Relaxed point defects in GaInTeO6 (P321)

Each is one defect in a periodic cell, named by the atoms that it adds and removes. Nearby atoms may have rearranged, and its site needn't be the most stable one. Unless it was free, the lattice is the bulk crystal's, which may come from another functional.

Te in place of one Ga atom (Ga8In9O54Te10, charge +1), loosely relaxed in r2SCAN:
81
Lattice="8.6927 0 -4.6289 -4.3463 7.5281 -4.6289 4.3463 7.5281 4.6289" pbc="T T T"
Te 5.73 5.159 -6.888
Te 1.603 7.516 -6.889
Te 5.707 9.912 -6.889
O 4.431 4.164 -5.877
O 7.19 4.437 -5.871
O 0.249 6.612 -5.873
O 1.386 9.138 -5.877
O 7.218 9.285 -5.878
O 5.603 11.538 -5.874
O 2.937 6.742 -5.755
O 5.734 6.701 -5.753
O 4.37 9.143 -5.757
In 7.067 2.776 -4.614
In 2.779 4.835 -4.643
In -1.127 7.545 -4.615
Ga 4.347 7.529 -4.599
In 7.463 7.521 -4.644
In 2.792 10.231 -4.644
In 7.097 12.264 -4.613
O 4.35 5.912 -3.494
O 2.943 8.333 -3.496
O 5.744 8.341 -3.496
O 7.214 0.854 -3.44
O 2.825 3.119 -3.405
O -2.866 8.381 -3.444
O 8.925 8.416 -3.404
O 1.287 11.052 -3.403
O 8.693 13.35 -3.438
O 8.745 3.312 -3.33
O 5.619 3.559 -3.345
O -1.503 5.826 -3.327
O 7.175 5.81 -3.346
O 1.442 5.939 -3.345
O 0.27 8.41 -3.341
O 7.146 10.618 -3.344
O 4.418 10.837 -3.347
O 5.796 13.445 -3.329
Te 1.379 2.385 -2.387
Te 10.283 7.529 -2.387
Te 1.377 12.67 -2.384
Ga 4.344 2.514 -2.325
Ga 8.651 5.027 -2.314
Ga 0.028 5.051 -2.313
Te 5.67 5.211 -2.301
Te 1.678 7.541 -2.3
Te 5.689 9.835 -2.302
Ga 0.004 10.04 -2.322
Ga 8.69 10.035 -2.324
Ga 4.361 12.507 -2.314
O 2.835 1.723 -1.301
O 1.322 4 -1.302
O 4.38 4.204 -1.295
O 7.122 4.412 -1.275
O 0.262 6.682 -1.273
O 8.915 6.672 -1.3
O 10.131 9.123 -1.301
O 1.449 9.163 -1.294
O 7.208 9.221 -1.297
O 5.655 11.491 -1.273
O 0.075 11.744 -1.298
O 2.803 11.915 -1.3
O -0.003 1.714 -1.196
O 11.556 6.666 -1.198
O 1.492 14.206 -1.196
O 2.945 6.734 -1.127
O 5.736 6.711 -1.125
O 4.359 9.139 -1.127
In 2.774 4.822 -0.001
Ga 4.347 7.529 -0.009
In 7.476 7.521 -0.001
In 2.788 10.242 -0.001
O 4.374 5.909 1.128
O 2.928 8.314 1.124
O 5.736 8.362 1.123
O 7.236 5.778 1.249
O 1.381 5.9 1.247
O 4.415 10.906 1.25
O 2.793 3.142 1.296
O 8.921 8.376 1.297
O 1.325 11.066 1.298
Te 4.347 7.527 4.604

Te in place of one Ga atom (Ga8In9O54Te10, charge +2, atomic moments summing to 0.9 μB), loosely relaxed in r2SCAN:
81
Lattice="8.6927 0 -4.6289 -4.3463 7.5281 -4.6289 4.3463 7.5281 4.6289" pbc="T T T"
Te 5.742 5.183 -6.899
Te 1.617 7.493 -6.9
Te 5.68 9.909 -6.9
O 4.413 4.213 -5.917
O 7.188 4.446 -5.878
O 0.257 6.61 -5.879
O 1.438 9.129 -5.916
O 7.185 9.245 -5.917
O 5.596 11.53 -5.88
O 2.957 6.731 -5.779
O 5.732 6.725 -5.779
O 4.35 9.13 -5.78
In 7.068 2.794 -4.616
In 2.777 4.828 -4.637
In -1.113 7.537 -4.616
Ga 4.347 7.528 -4.598
In 7.47 7.52 -4.637
In 2.79 10.236 -4.637
In 7.083 12.255 -4.616
O 7.296 0.814 -3.521
O 4.355 5.911 -3.499
O -2.943 8.33 -3.523
O 2.941 8.33 -3.499
O 5.743 8.345 -3.5
O 8.686 13.441 -3.52
O 2.833 3.104 -3.398
O 5.622 3.566 -3.353
O 0.276 8.404 -3.35
O 8.933 8.431 -3.397
O 7.139 10.617 -3.351
O 1.27 11.051 -3.397
O 8.735 3.324 -3.337
O -1.488 5.83 -3.336
O 7.186 5.819 -3.337
O 1.444 5.924 -3.339
O 4.406 10.843 -3.338
O 5.79 13.432 -3.337
Te 1.397 2.36 -2.38
Te 10.296 7.557 -2.381
Te 1.346 12.668 -2.379
Ga 4.367 2.509 -2.329
Ga 0.038 5.036 -2.299
Ga 8.66 5.043 -2.3
Te 5.674 5.212 -2.301
Te 1.677 7.537 -2.3
Te 5.688 9.836 -2.301
Ga -0.011 10.021 -2.328
Ga 8.683 10.057 -2.328
Ga 4.341 12.507 -2.3
O 2.857 1.695 -1.308
O 1.304 3.952 -1.274
O 4.391 4.195 -1.288
O 7.13 4.426 -1.263
O 0.269 6.669 -1.262
O 8.966 6.681 -1.273
O 1.437 9.157 -1.288
O 7.21 9.234 -1.289
O 10.142 9.156 -1.309
O 5.64 11.49 -1.263
O 0.04 11.737 -1.308
O 2.769 11.954 -1.273
O -0.005 1.625 -1.12
O 2.944 6.726 -1.12
O 5.743 6.714 -1.12
O 11.635 6.711 -1.121
O 4.354 9.144 -1.12
O 1.413 14.251 -1.12
In 2.776 4.809 -0.005
Ga 4.347 7.529 -0.015
In 7.487 7.529 -0.006
In 2.776 10.248 -0.005
O 4.351 5.919 1.144
O 2.949 8.329 1.142
O 5.738 8.337 1.142
O 2.77 3.094 1.268
O 7.207 5.82 1.294
O 1.432 5.905 1.291
O 8.974 8.381 1.268
O 4.395 10.861 1.294
O 1.294 11.11 1.269
Te 4.347 7.528 4.608

Te in place of one In atom (Ga9In8O54Te10, charge +3), loosely relaxed in r2SCAN:
81
Lattice="8.6927 0 -4.6289 -4.3463 7.5281 -4.6289 4.3463 7.5281 4.6289" pbc="T T T"
Te 5.646 5.217 -6.954
Te 1.705 7.586 -6.94
Te 5.703 9.902 -6.91
O 7.154 4.487 -5.986
O 4.411 4.195 -5.93
O 1.458 9.16 -5.894
O 7.211 9.233 -5.946
O 5.627 11.518 -5.878
O 5.732 6.729 -5.807
O 4.371 9.113 -5.801
O 0.064 6.719 -5.745
O 2.885 6.724 -5.735
In 7.117 2.768 -4.659
In 2.816 4.745 -4.608
Te -1.287 7.528 -4.629
Ga 4.339 7.513 -4.62
In 7.485 7.531 -4.62
In 2.829 10.277 -4.641
In 7.093 12.353 -4.606
O -2.836 8.289 -3.589
O 7.309 0.833 -3.498
O 4.354 5.904 -3.506
O 0.062 8.324 -3.504
O 2.879 8.318 -3.531
O 5.727 8.352 -3.511
O 8.682 13.468 -3.51
O 5.644 3.567 -3.373
O 7.206 5.811 -3.359
O 1.455 5.875 -3.353
O -1.451 5.953 -3.443
O 8.977 8.413 -3.393
O 7.136 10.646 -3.362
O 1.284 11.055 -3.395
O 2.812 3.032 -3.278
O 8.761 3.31 -3.34
O 4.404 10.859 -3.316
O 5.73 13.471 -3.219
Ga 8.698 10.039 -2.359
Ga -0.029 10.057 -2.365
Te 1.363 12.676 -2.354
Te 1.304 2.306 -2.319
Ga 4.401 2.523 -2.313
Ga 0.049 4.999 -2.304
Ga 8.694 5.046 -2.301
Te 5.699 5.213 -2.315
Te 1.7 7.465 -2.318
Te 10.36 7.538 -2.326
Te 5.696 9.849 -2.308
Ga 4.332 12.512 -2.245
O 1.378 9.113 -1.412
O 1.312 3.927 -1.253
O 4.407 4.201 -1.289
O 7.153 4.438 -1.275
O 0.255 6.664 -1.316
O 8.978 6.676 -1.262
O 7.212 9.25 -1.288
O 10.148 9.167 -1.314
O 0.056 11.753 -1.305
O 2.77 11.927 -1.25
O 2.902 1.572 -1.186
O 5.639 11.499 -1.233
O 0.008 1.611 -1.114
O 2.959 6.719 -1.128
O 5.756 6.713 -1.125
O 11.643 6.718 -1.129
O 4.356 9.139 -1.128
O 1.516 14.29 -1.04
In 2.789 4.829 0.008
Ga 4.374 7.533 -0.005
In 7.505 7.528 -0.01
Ga 12.986 7.535 -0.012
In 2.753 10.195 -0.017
O 2.956 8.323 1.115
O 4.387 5.933 1.166
O 5.761 8.318 1.175
O 1.298 11.133 1.23
O 2.779 3.109 1.252
O 7.221 5.815 1.322
O 1.442 5.917 1.286
O 8.953 8.384 1.322
O 4.396 10.849 1.287

Te in place of one In atom (Ga9In8O54Te10, charge +1), loosely relaxed in r2SCAN:
81
Lattice="8.6927 0 -4.6289 -4.3463 7.5281 -4.6289 4.3463 7.5281 4.6289" pbc="T T T"
Te 1.685 7.544 -6.958
Te 5.665 5.196 -6.932
Te 5.685 9.873 -6.927
O 4.39 4.191 -5.922
O 7.14 4.439 -5.902
O 0.242 6.675 -5.876
O 1.434 9.147 -5.926
O 7.204 9.226 -5.938
O 5.64 11.506 -5.887
O 2.927 6.733 -5.754
O 5.733 6.712 -5.767
O 4.357 9.138 -5.763
In 7.13 2.731 -4.641
In 2.779 4.806 -4.624
Te -1.214 7.531 -4.628
Ga 4.346 7.523 -4.621
In 7.478 7.528 -4.621
In 2.789 10.245 -4.64
In 7.124 12.339 -4.622
O 7.298 0.814 -3.505
O 4.356 5.908 -3.499
O -2.949 8.348 -3.516
O 2.924 8.321 -3.508
O 5.737 8.348 -3.501
O 8.703 13.448 -3.504
O 2.796 3.095 -3.36
O 5.649 3.566 -3.377
O 0.241 8.376 -3.387
O 8.96 8.396 -3.375
O 7.136 10.631 -3.367
O 1.292 11.069 -3.374
O 8.748 3.335 -3.331
O -1.487 5.839 -3.33
O 7.205 5.822 -3.333
O 1.43 5.907 -3.332
O 4.397 10.849 -3.332
O 5.776 13.441 -3.315
Ga 4.369 2.522 -2.364
Te 1.329 2.334 -2.334
Ga 0.015 5.016 -2.264
Ga 8.691 5.03 -2.286
Te 5.694 5.206 -2.315
Te 1.688 7.512 -2.297
Te 10.354 7.53 -2.324
Te 5.691 9.85 -2.314
Ga -0.009 10.048 -2.33
Ga 8.692 10.031 -2.349
Ga 4.346 12.523 -2.297
Te 1.344 12.708 -2.337
O 2.868 1.691 -1.299
O 1.305 3.961 -1.26
O 4.401 4.195 -1.304
O 7.14 4.427 -1.263
O 0.263 6.673 -1.271
O 8.964 6.668 -1.263
O 1.428 9.147 -1.32
O 7.205 9.238 -1.298
O 10.139 9.152 -1.305
O 5.639 11.499 -1.262
O 0.053 11.729 -1.299
O 2.789 11.956 -1.261
O 0.02 1.619 -1.133
O 2.953 6.72 -1.124
O 5.745 6.709 -1.128
O 11.633 6.723 -1.137
O 4.358 9.146 -1.128
O 1.403 14.235 -1.125
In 2.787 4.808 0.009
Ga 4.359 7.532 -0.001
In 7.488 7.526 -0.01
Ga 13.005 7.528 -0.017
In 2.771 10.237 -0.005
O 4.365 5.911 1.128
O 2.944 8.325 1.121
O 5.747 8.344 1.137
O 2.791 3.093 1.26
O 7.212 5.82 1.304
O 1.439 5.908 1.293
O 8.958 8.387 1.27
O 4.391 10.87 1.294
O 1.292 11.095 1.26

Te in place of one In atom (Ga9In8O54Te10, charge +2, atomic moments summing to 0.9 μB), loosely relaxed in r2SCAN:
81
Lattice="8.6927 0 -4.6289 -4.3463 7.5281 -4.6289 4.3463 7.5281 4.6289" pbc="T T T"
Te 5.66 5.208 -6.945
Te 1.689 7.565 -6.946
Te 5.693 9.887 -6.921
O 4.402 4.194 -5.928
O 7.15 4.463 -5.945
O 1.444 9.156 -5.909
O 7.206 9.229 -5.943
O 5.635 11.511 -5.884
O 0.161 6.701 -5.809
O 5.732 6.721 -5.787
O 4.363 9.127 -5.78
O 2.904 6.728 -5.745
In 7.125 2.75 -4.651
In 2.799 4.775 -4.617
Te -1.25 7.529 -4.631
Ga 4.341 7.518 -4.62
In 7.483 7.529 -4.622
In 2.808 10.263 -4.641
In 7.107 12.348 -4.613
O 7.302 0.823 -3.498
O 4.355 5.907 -3.503
O -2.895 8.321 -3.548
O 2.899 8.321 -3.521
O 5.732 8.35 -3.506
O 8.693 13.457 -3.507
O 5.648 3.567 -3.376
O -1.465 5.895 -3.386
O 0.157 8.345 -3.445
O 8.968 8.404 -3.383
O 7.136 10.637 -3.364
O 1.288 11.063 -3.381
O 2.804 3.063 -3.321
O 8.754 3.324 -3.337
O 7.206 5.817 -3.346
O 1.443 5.89 -3.344
O 4.4 10.856 -3.324
O 5.751 13.455 -3.265
Ga 8.696 10.035 -2.353
Te 1.319 2.317 -2.324
Ga 4.385 2.525 -2.341
Ga 0.036 5.006 -2.285
Ga 8.694 5.038 -2.295
Te 5.696 5.209 -2.316
Te 1.69 7.489 -2.311
Te 10.358 7.534 -2.324
Te 5.692 9.849 -2.31
Ga -0.019 10.052 -2.344
Ga 4.337 12.518 -2.269
Te 1.351 12.694 -2.341
O 1.402 9.129 -1.366
O 1.311 3.942 -1.256
O 4.404 4.199 -1.297
O 7.147 4.435 -1.269
O 0.26 6.666 -1.294
O 8.971 6.671 -1.262
O 7.209 9.245 -1.293
O 10.144 9.16 -1.31
O 0.052 11.74 -1.301
O 2.779 11.942 -1.253
O 2.885 1.635 -1.247
O 5.639 11.499 -1.247
O 0.015 1.613 -1.122
O 2.954 6.719 -1.128
O 5.751 6.711 -1.128
O 11.638 6.72 -1.132
O 4.355 9.142 -1.129
O 1.456 14.259 -1.086
In 2.788 4.818 0.009
Ga 4.366 7.532 -0.006
In 7.498 7.526 -0.009
Ga 12.993 7.531 -0.012
In 2.762 10.215 -0.012
O 4.375 5.922 1.145
O 2.95 8.324 1.116
O 5.753 8.33 1.154
O 1.296 11.114 1.245
O 2.787 3.098 1.255
O 7.216 5.818 1.316
O 1.441 5.913 1.289
O 8.955 8.387 1.295
O 4.395 10.857 1.292

In in place of one O atom (Ga9In10O53Te9, charge +1), loosely relaxed in r2SCAN:
81
Lattice="8.6927 0 -4.6289 -4.3463 7.5281 -4.6289 4.3463 7.5281 4.6289" pbc="T T T"
Te 1.618 7.509 -6.952
Te 5.689 9.826 -6.961
Te 5.663 5.195 -6.946
O 4.371 4.184 -5.954
O 7.229 9.259 -5.983
O 7.157 4.358 -5.93
O 0.228 6.656 -5.904
O 1.417 9.141 -5.95
O 2.906 6.728 -5.8
O 5.766 11.416 -5.782
O 5.753 6.642 -5.693
O 4.402 9.121 -5.739
In 2.768 4.795 -4.66
In -1.208 7.571 -4.659
In 6.971 2.559 -4.579
Ga 4.287 7.491 -4.643
In 7.405 7.761 -4.604
In 2.724 10.202 -4.61
In 7.22 12.319 -4.536
In 8.457 5.246 -4.375
O 7.285 0.765 -3.475
O 5.567 3.522 -3.452
O 4.121 5.947 -3.517
O -2.944 8.319 -3.49
O 2.933 8.359 -3.508
O 8.698 13.461 -3.481
O -1.544 5.825 -3.377
O 1.402 5.953 -3.429
O 5.689 8.295 -3.438
O 0.266 8.426 -3.4
O 8.994 8.385 -3.379
O 7.127 10.54 -3.391
O 1.251 11.126 -3.383
O 5.753 13.418 -3.36
O 2.736 3.161 -3.303
O 4.378 10.836 -3.328
O 8.686 3.352 -3.236
Ga -0.009 5.047 -2.578
Ga 4.347 2.542 -2.364
Te 5.676 5.34 -2.406
Ga 0.009 10.066 -2.373
Te 1.316 2.367 -2.257
Te 1.669 7.542 -2.348
Te 10.375 7.519 -2.308
Te 5.653 9.848 -2.287
Ga 8.667 10.021 -2.325
Ga 4.327 12.531 -2.294
Te 1.345 12.745 -2.291
Ga 8.749 4.932 -1.708
O 4.461 4.239 -1.36
O 0.196 6.69 -1.357
O 8.888 6.714 -1.28
O 10.071 9.115 -1.302
O 1.408 9.151 -1.312
O 7.18 9.25 -1.272
O 5.638 11.507 -1.284
O 0.063 11.725 -1.277
O 2.783 11.944 -1.255
O 2.85 1.798 -1.246
O 1.214 4.111 -1.203
O 7.142 4.39 -1.127
O 11.601 6.742 -1.076
O 2.876 6.756 -1.078
O 4.324 9.172 -1.101
O 1.39 14.255 -1.108
O -0.006 1.681 -1.048
O 5.689 6.774 -0.964
Ga 0.005 0.005 -0.002
In 2.973 4.794 -0.02
In 2.725 10.233 -0.015
Ga 4.329 7.568 0.051
In 7.399 7.567 0.061
O 4.336 5.95 1.214
O 2.946 8.363 1.172
O 5.706 8.396 1.219
O 2.762 3.117 1.251
O 7.199 5.834 1.33
O 8.927 8.394 1.254
O 4.387 10.853 1.276
O 1.266 11.082 1.266
O 1.56 5.843 1.38

In in place of one O atom (Ga9In10O53Te9, charge +3), loosely relaxed in r2SCAN:
81
Lattice="8.6927 0 -4.6289 -4.3463 7.5281 -4.6289 4.3463 7.5281 4.6289" pbc="T T T"
Ga 4.37 7.53 -8.991
Te 5.717 5.16 -6.974
Te 5.722 9.881 -6.958
Te 1.685 7.545 -6.941
O 4.415 4.18 -5.971
O 0.25 6.683 -5.962
O 7.169 4.393 -5.949
O 1.471 9.141 -5.911
O 7.217 9.248 -5.944
O 5.653 11.525 -5.93
O 2.964 6.732 -5.82
O 5.745 6.69 -5.829
O 4.419 9.134 -5.775
In 7.111 2.717 -4.672
In 2.791 4.834 -4.685
In -1.19 7.53 -4.667
Ga 4.355 7.508 -4.682
In 7.457 7.494 -4.707
In 2.843 10.223 -4.684
In 7.146 12.349 -4.691
O 4.344 5.882 -3.612
O 7.296 0.849 -3.504
O 2.958 8.305 -3.528
O -2.885 8.363 -3.521
O 7.182 10.63 -3.454
O 8.709 13.385 -3.532
O 4.691 0.949 -3.359
O 2.864 3.116 -3.425
O 8.755 3.29 -3.373
O 5.656 3.548 -3.38
O -1.514 5.808 -3.411
O 7.236 5.787 -3.408
O 1.395 5.912 -3.43
O 5.722 8.292 -3.438
O 0.251 8.414 -3.425
O 8.881 8.409 -3.417
O 4.447 10.922 -3.433
O 1.334 11.029 -3.423
O 5.814 13.509 -3.415
Ga -0.015 5.049 -2.368
Te 5.696 5.178 -2.388
Te 1.622 7.523 -2.403
Te 5.731 9.934 -2.425
Ga 0.002 10.011 -2.366
Ga 8.689 10.066 -2.384
Te 1.459 12.581 -2.352
Ga 4.418 12.581 -2.364
Te 1.447 2.475 -2.347
Ga 4.402 2.534 -2.285
Ga 8.66 4.97 -2.323
Te 10.165 7.536 -2.333
O 5.704 11.543 -1.358
O 0.083 11.72 -1.359
O 2.876 1.714 -1.337
O 1.285 4.022 -1.275
O 4.37 4.19 -1.302
O 7.137 4.43 -1.275
O 8.867 6.65 -1.252
O 0.241 6.668 -1.336
O 1.456 9.129 -1.342
O 10.055 9.136 -1.293
O 7.169 9.209 -1.338
O 2.881 11.925 -1.29
O 1.305 14.221 -1.255
O 0.087 1.536 -1.245
O 2.855 6.675 -1.211
O 11.664 6.813 -1.232
O 4.391 9.246 -1.241
In 4.782 7.278 -0.878
In 2.757 4.839 0.007
In 2.805 10.17 -0.017
In 7.608 7.651 0.108
O 4.497 5.943 1.066
O 5.713 8.389 1.124
O 2.811 3.127 1.241
O 7.227 5.836 1.244
O 2.877 8.255 1.182
O 1.324 11.054 1.217
O 1.398 5.908 1.305
O 4.436 10.86 1.251
Ga 4.326 7.525 2.148

In in place of one O atom (Ga9In10O53Te9, charge +5), loosely relaxed in r2SCAN:
81
Lattice="8.6927 0 -4.6289 -4.3463 7.5281 -4.6289 4.3463 7.5281 4.6289" pbc="T T T"
Te 5.699 9.655 -7.092
Te 1.725 7.504 -6.981
Te 5.75 5.223 -6.89
O 1.409 9.098 -5.978
O 4.397 4.217 -5.945
O 7.16 4.393 -5.876
O 0.343 6.663 -5.874
O 7.168 9.312 -5.93
O 2.977 6.741 -5.778
O 5.762 6.773 -5.761
O 4.461 9.293 -5.722
In 7.07 2.664 -4.662
In -1.162 7.493 -4.66
In 7.488 7.617 -4.678
In 2.819 4.793 -4.589
Ga 4.362 7.502 -4.606
In 2.61 10.068 -4.623
In 7.594 12.273 -4.392
O -2.914 8.247 -3.616
O 7.358 0.805 -3.49
O 7.065 5.843 -3.463
O 4.329 5.901 -3.475
O 2.95 8.297 -3.499
O 5.728 8.32 -3.486
O 2.806 3.041 -3.393
O 0.265 8.403 -3.374
O 7.108 10.548 -3.432
O 4.343 10.908 -3.359
O 1.288 11.107 -3.4
O 8.809 13.57 -3.424
O 8.81 3.297 -3.333
O 5.669 3.551 -3.338
O -1.455 5.806 -3.321
O 1.439 5.901 -3.34
O 8.964 8.334 -3.344
O 5.893 13.295 -3.315
Ga 8.567 5.076 -2.818
Ga 4.341 2.472 -2.363
Ga 0.016 10.022 -2.355
Te 1.328 12.734 -2.355
Te 1.332 2.326 -2.312
Ga 0.024 5.008 -2.294
Te 5.645 5.205 -2.319
Te 1.65 7.505 -2.302
Te 10.381 7.495 -2.315
Te 5.676 9.816 -2.328
Ga 8.72 10.022 -2.331
Ga 4.327 12.493 -1.844
O 0.035 11.708 -1.369
O 2.858 1.674 -1.316
O 1.308 3.956 -1.264
O 4.463 4.143 -1.268
O 7.316 4.337 -1.336
O 8.834 6.597 -1.343
O 1.432 9.141 -1.3
O 10.104 9.089 -1.291
O 7.216 9.27 -1.345
O 0.265 6.65 -1.237
O 4.347 9.141 -1.161
O 5.691 11.426 -1.234
O 2.704 11.911 -1.218
O 1.396 14.205 -1.168
O -0.012 1.619 -1.133
O 11.549 6.643 -1.062
O 2.951 6.711 -1.138
O 5.792 6.651 -1.094
In 2.823 4.79 -0.062
In 8.729 5.076 0.029
Ga 4.327 7.512 -0.032
In 7.384 7.768 0.048
In 2.73 10.189 0.065
O 4.354 5.908 1.115
O 2.944 8.283 1.147
O 5.676 8.336 1.138
O 9.018 8.326 1.214
O 1.202 11.135 1.219
O 2.732 3.153 1.33
O 1.497 5.822 1.335
O 7.291 5.871 1.347
O 4.39 10.845 1.292
Ga 4.33 7.521 4.512

In in place of one O atom (Ga9In10O53Te9, charge +2, atomic moments summing to 0.8 μB), loosely relaxed in r2SCAN:
81
Lattice="8.6927 0 -4.6289 -4.3463 7.5281 -4.6289 4.3463 7.5281 4.6289" pbc="T T T"
Te 5.682 9.838 -6.974
Te 5.666 5.203 -6.934
Te 1.622 7.506 -6.945
O 7.224 9.279 -6.004
O 4.385 4.19 -5.938
O 7.171 4.365 -5.894
O 0.23 6.657 -5.898
O 1.422 9.141 -5.946
O 2.914 6.727 -5.786
O 4.399 9.133 -5.754
O 5.771 11.407 -5.774
O 5.773 6.653 -5.683
In 2.775 4.801 -4.651
In -1.215 7.57 -4.66
In 6.961 2.534 -4.585
Ga 4.292 7.5 -4.64
In 7.392 7.812 -4.624
In 2.721 10.196 -4.6
In 7.228 12.319 -4.527
In 8.497 5.201 -4.41
O 7.288 0.755 -3.477
O 4.184 5.939 -3.511
O -2.957 8.334 -3.496
O 2.931 8.349 -3.494
O 8.707 13.463 -3.472
O 5.592 3.538 -3.438
O -1.542 5.823 -3.365
O 1.415 5.96 -3.398
O 5.69 8.304 -3.446
O 0.258 8.412 -3.382
O 8.968 8.368 -3.38
O 7.131 10.54 -3.39
O 1.245 11.128 -3.39
O 5.757 13.419 -3.357
O 2.737 3.161 -3.301
O 4.376 10.84 -3.328
O 8.661 3.382 -3.229
Ga -0.006 5.041 -2.587
Ga 4.35 2.54 -2.361
Te 5.714 5.32 -2.409
Ga 0.004 10.073 -2.38
Te 1.315 2.358 -2.263
Te 1.662 7.55 -2.329
Te 10.361 7.513 -2.318
Te 5.652 9.855 -2.284
Ga 8.663 10.026 -2.322
Ga 4.326 12.535 -2.292
Te 1.342 12.748 -2.296
Ga 8.764 4.933 -1.66
O 4.481 4.241 -1.371
O 2.847 1.794 -1.251
O 0.164 6.682 -1.32
O 8.873 6.716 -1.284
O 10.059 9.107 -1.311
O 1.396 9.152 -1.302
O 7.177 9.251 -1.271
O 5.64 11.51 -1.278
O 0.059 11.731 -1.283
O 2.779 11.946 -1.259
O 1.22 4.111 -1.207
O -0.009 1.68 -1.057
O 7.13 4.395 -1.144
O 11.587 6.733 -1.095
O 2.866 6.751 -1.077
O 4.322 9.165 -1.103
O 1.385 14.257 -1.112
O 5.7 6.753 -1.011
In 2.986 4.788 -0.034
Ga 4.329 7.563 0.036
In 2.726 10.236 -0.018
In 7.401 7.578 0.067
O 2.751 3.127 1.238
O 4.335 5.952 1.194
O 2.929 8.348 1.164
O 5.7 8.389 1.208
O 7.196 5.837 1.322
O 8.939 8.402 1.253
O 4.386 10.847 1.279
O 1.284 11.083 1.29
O 1.502 5.821 1.375
Ga 4.345 7.527 4.617

In in place of one O atom (Ga9In10O53Te9, charge +4, atomic moments summing to 0.8 μB), loosely relaxed in r2SCAN:
81
Lattice="8.6927 0 -4.6289 -4.3463 7.5281 -4.6289 4.3463 7.5281 4.6289" pbc="T T T"
Ga 4.378 7.507 -8.963
Te 5.713 5.156 -6.956
Te 5.716 9.89 -6.961
Te 1.695 7.543 -6.935
O 0.257 6.684 -5.96
O 4.413 4.178 -5.942
O 7.173 4.402 -5.93
O 1.477 9.151 -5.913
O 7.214 9.27 -5.945
O 5.65 11.534 -5.931
O 2.976 6.732 -5.808
O 5.744 6.69 -5.81
O 4.415 9.148 -5.774
In 7.152 2.682 -4.713
In 2.769 4.84 -4.694
In -1.189 7.525 -4.666
Ga 4.364 7.528 -4.685
In 7.463 7.527 -4.721
In 2.842 10.224 -4.674
In 7.147 12.338 -4.683
O 4.357 5.894 -3.571
O 7.306 0.841 -3.498
O 2.962 8.302 -3.529
O -2.883 8.368 -3.516
O 8.703 13.369 -3.515
O 4.699 0.939 -3.357
O 2.873 3.128 -3.422
O 8.739 3.306 -3.366
O 5.66 3.485 -3.425
O -1.525 5.807 -3.404
O 7.221 5.803 -3.407
O 1.386 5.916 -3.441
O 5.723 8.276 -3.427
O 0.249 8.423 -3.435
O 8.891 8.414 -3.422
O 7.186 10.618 -3.446
O 4.452 10.921 -3.443
O 1.33 11.036 -3.434
O 5.821 13.508 -3.413
Te 5.704 5.096 -2.476
Te 1.446 2.484 -2.356
Ga -0.022 5.056 -2.372
Te 1.615 7.528 -2.417
Te 5.729 9.925 -2.428
Ga 0.001 10.016 -2.37
Ga 8.686 10.059 -2.363
Te 1.472 12.579 -2.354
Ga 4.427 12.58 -2.366
Ga 4.393 2.503 -2.287
Ga 8.675 4.985 -2.32
Te 10.176 7.535 -2.347
O 5.701 11.533 -1.361
O 0.087 11.729 -1.368
O 2.872 1.727 -1.335
O 1.279 4.025 -1.281
O 4.397 4.22 -1.327
O 7.108 4.473 -1.279
O 8.871 6.65 -1.267
O 0.239 6.676 -1.344
O 1.457 9.128 -1.346
O 10.068 9.126 -1.301
O 7.157 9.186 -1.332
O 4.372 9.267 -1.252
O 2.888 11.927 -1.292
O 0.102 1.538 -1.243
O 2.846 6.634 -1.24
O 11.665 6.811 -1.234
O 1.31 14.214 -1.247
In 4.668 7.341 -0.732
In 2.739 4.828 0.004
In 2.786 10.188 -0.011
In 7.629 7.643 0.107
O 4.501 5.954 1.047
O 5.721 8.377 1.121
O 2.807 3.132 1.235
O 7.232 5.834 1.235
O 2.905 8.241 1.161
O 4.432 10.86 1.249
O 1.32 11.052 1.239
O 1.391 5.913 1.288
Ga 4.337 7.525 2.185

In in place of one Te atom (Ga9In10O54Te8, charge -3), loosely relaxed in r2SCAN:
81
Lattice="8.6927 0 -4.6289 -4.3463 7.5281 -4.6289 4.3463 7.5281 4.6289" pbc="T T T"
Te 1.667 7.531 -6.964
Te 5.713 9.888 -6.965
Te 5.668 5.192 -6.926
O 1.454 9.162 -6.001
O 4.347 4.21 -5.914
O 7.102 4.376 -5.912
O 0.253 6.69 -5.949
O 7.182 9.264 -5.929
O 5.628 11.52 -5.885
O 2.944 6.737 -5.802
O 5.714 6.702 -5.757
O 4.386 9.169 -5.833
In 7.539 7.513 -4.689
In 7.137 2.717 -4.627
In 2.719 4.843 -4.595
Ga -4.316 7.524 -4.625
In -1.147 7.542 -4.57
Ga 4.354 7.57 -4.643
In 2.756 10.209 -4.615
In 7.134 12.334 -4.641
O 3.109 8.453 -3.613
O 7.292 0.797 -3.524
O 1.297 5.77 -3.473
O 4.367 5.911 -3.498
O 5.82 8.343 -3.526
O -2.947 8.385 -3.521
O 0.216 8.547 -3.485
O 8.691 13.445 -3.493
O 2.784 3.069 -3.395
O 8.751 3.364 -3.353
O 5.63 3.556 -3.388
O 7.14 10.639 -3.369
O 4.432 10.894 -3.362
O -1.55 5.81 -3.33
O 7.189 5.81 -3.315
O 8.923 8.371 -3.299
O 1.329 11.129 -3.345
O 5.799 13.434 -3.348
Ga 4.333 2.495 -2.361
Te 1.324 2.315 -2.331
Ga 8.672 5.03 -2.273
Ga 0.01 5.051 -2.302
Te 5.676 5.193 -2.308
In 1.74 7.522 -2.324
Te 10.344 7.529 -2.292
Te 5.678 9.838 -2.339
Ga 0.051 10.006 -2.332
Ga 8.671 10.037 -2.329
Ga 4.37 12.546 -2.282
Te 1.368 12.735 -2.283
O 2.843 1.678 -1.339
O 1.29 3.921 -1.276
O 4.421 4.145 -1.292
O 7.132 4.386 -1.264
O 7.19 9.238 -1.294
O 10.12 9.157 -1.277
O 5.645 11.475 -1.284
O 0.053 11.767 -1.284
O 0.199 6.516 -1.162
O 8.952 6.659 -1.221
O 1.328 9.271 -1.162
O 2.829 11.977 -1.239
O 0.009 1.596 -1.126
O 5.789 6.688 -1.117
O 11.629 6.744 -1.104
O 4.374 9.127 -1.137
O 1.436 14.248 -1.097
O 3.089 6.588 -1.021
In 2.755 4.842 -0.013
Ga 4.329 7.483 0.006
In 7.466 7.532 0.006
In 2.722 10.214 -0.022
O 5.722 8.327 1.121
O 4.398 5.916 1.199
O 2.929 8.315 1.174
O 8.965 8.395 1.219
O 2.793 3.185 1.283
O 7.228 5.831 1.312
O 4.333 10.79 1.312
O 1.252 11.09 1.282
O 1.436 5.904 1.362
